Relaxed structures from a DFT study of gaseous FeI(CO); name: carbonyliodoiron

They can include metastable forms and fragments. An ion may have rearranged or come apart. Learned potentials proposed many of the starting structures.

The neutral form of FeI(CO) (1 C, 1 Fe, 1 I and 1 O atoms, quartet), relaxed in ωB97X-D3(BJ):
4
pbc="F F F"
Fe -0.377 -0.422 -0.155
I -1.946 -2.228 -0.797
C 0.799 0.913 0.327
O 1.524 1.736 0.626

The cation of FeI(CO) (1 C, 1 Fe, 1 I and 1 O atoms, charge +1, quintet), relaxed in ωB97X-D3(BJ):
4
pbc="F F F"
Fe -0.449 -0.605 -0.24
I -1.977 -2.281 -0.945
C 0.882 1.029 0.425
O 1.545 1.856 0.76

The anion of FeI(CO) (1 C, 1 Fe, 1 I and 1 O atoms, charge -1, triplet), relaxed in ωB97X-D3(BJ):
4
pbc="F F F"
Fe -0.328 -0.386 -0.134
I -1.904 -2.24 -0.767
C 0.748 0.879 0.301
O 1.485 1.747 0.599
